Relaxed crystal structures

BF3 (P63/m), relaxed in r2SCAN+rVV10:
{"group": "P6_3/m", "cell": {"a": 4.707, "c": 5.016}, "sites": [["B", "2c", "1/3", "2/3", 0.25], ["F", "6h", 0.0522, 0.3897, 0.25]]}

BF3 (P21/c), relaxed in r2SCAN+rVV10:
{"group": "P2_1/c", "cell": {"a": 4.43, "b": 13.507, "c": 6.961, "beta": 106.87}, "sites": [["B", "4e", 0.0023, 0.1151, 0.2645], ["B", "4e", 0.3522, 0.1359, 0.7855], ["F", "4e", 0.0583, 0.6173, 0.061], ["F", "4e", 0.2058, 0.6515, 0.3956], ["F", "4e", 0.2295, 0.2168, 0.8387], ["F", "4e", 0.2581, 0.0493, 0.8329], ["F", "4e", 0.267, 0.0775, 0.2504], ["F", "4e", 0.4375, 0.6423, 0.8122]]}

BF3 (P21/c), relaxed in r2SCAN:
{"group": "P2_1/c", "cell": {"a": 4.602, "b": 13.866, "c": 7.212, "beta": 107.88}, "sites": [["B", "4e", -0.0103, 0.1167, 0.2457], ["B", "4e", 0.3552, 0.1346, 0.7607], ["F", "4e", 0.0472, 0.6235, 0.0807], ["F", "4e", 0.2258, 0.6492, 0.4074], ["F", "4e", 0.2347, 0.2148, 0.8024], ["F", "4e", 0.2613, 0.0513, 0.809], ["F", "4e", 0.2381, 0.0786, 0.2257], ["F", "4e", 0.4343, 0.638, 0.8263]]}

BF3·HF (P-1), relaxed in r2SCAN+rVV10:
{"group": "P-1", "cell": {"a": 7.95, "b": 4.096, "c": 4.04, "alpha": 91.07, "beta": 88.76, "gamma": 84.72}, "sites": [["B", "2i", 0.2888, 0.8437, 1.0708], ["F", "2i", 0.155, 0.0061, 0.225], ["F", "2i", 0.1107, 0.5548, 0.7553], ["F", "2i", 0.3582, 0.5782, 0.2052], ["F", "2i", 0.3566, -0.0258, 0.8122], ["H", "2i", -0.0054, 0.3215, 0.2429]]}

B2H2F8 (C2/m), relaxed in r2SCAN+rVV10:
{"group": "C2/m", "cell": {"a": 6.268, "b": 5.669, "c": 8.161, "beta": 106.66}, "sites": [["B", "4i", 0.002, 0, 0.2479], ["F", "8j", -0.0538, 0.207, 0.1221], ["F", "4i", 0.2185, 0, 0.3239], ["F", "4i", 0.8525, 0, 0.3332], ["H", "4g", 0, 0.2068, 0]]}

SiBOF5 (P21/m), relaxed in r2SCAN+rVV10:
{"group": "P2_1/m", "cell": {"a": 7.993, "b": 5.365, "c": 4.787, "beta": 87}, "sites": [["Si", "2e", 0.7015, 0.25, 0.7219], ["O", "2e", 0.8973, 0.25, 0.6114], ["B", "2e", 0.0372, 0.25, 0.7565], ["F", "2e", 0.0279, 0.25, 0.0351], ["F", "2e", 0.186, 0.25, 0.6257], ["F", "2e", 0.592, 0.25, 0.4614], ["F", "4f", 0.6645, 0.4872, 0.9038]]}

BF3 (P41212), relaxed in r2SCAN+rVV10:
{"group": "P4_12_12", "cell": {"a": 5.043, "c": 7.929}, "sites": [["B", "4a", 0.0759, 0.0759, 0], ["F", "4a", 0.8929, 0.8929, 0], ["F", "8b", 0.2279, 0.112, 0.8666]]}

BF3 (P212121), relaxed in r2SCAN+rVV10:
{"group": "P2_12_12_1", "cell": {"a": 5.495, "b": 4.4, "c": 7.962}, "sites": [["B", "4a", 0.3137, 0.0847, 0.1334], ["F", "4a", 0.1842, 0.8357, 0.1352], ["F", "4a", 0.4293, 0.1702, 0.9965], ["F", "4a", 0.3302, 0.2546, 0.2695]]}

BNH3F3 (R3m), relaxed in r2SCAN+rVV10:
{"group": "R3m", "cell": {"a": 6.946, "c": 4.88}, "sites": [["B", "3a", 0, 0, 0], ["N", "3a", 0, 0, 0.3253], ["F", "9b", 0.8903, 0.1097, 0.911], ["H", "9b", 0.079, 0.921, 0.4034]]}

BNH3F3 (Cm), relaxed in r2SCAN+rVV10:
{"group": "Cm", "cell": {"a": 6.172, "b": 5.758, "c": 4.943, "beta": 131.94}, "sites": [["B", "2a", 0, 0, 0], ["N", "2a", 0.9062, 0, 0.2279], ["F", "2a", 0.3027, 0, 0.2382], ["F", "4b", 0.8883, 0.1995, 0.7837], ["H", "2a", 0.6847, 0, 0.062], ["H", "4b", -0.0163, 0.1438, 0.3904]]}
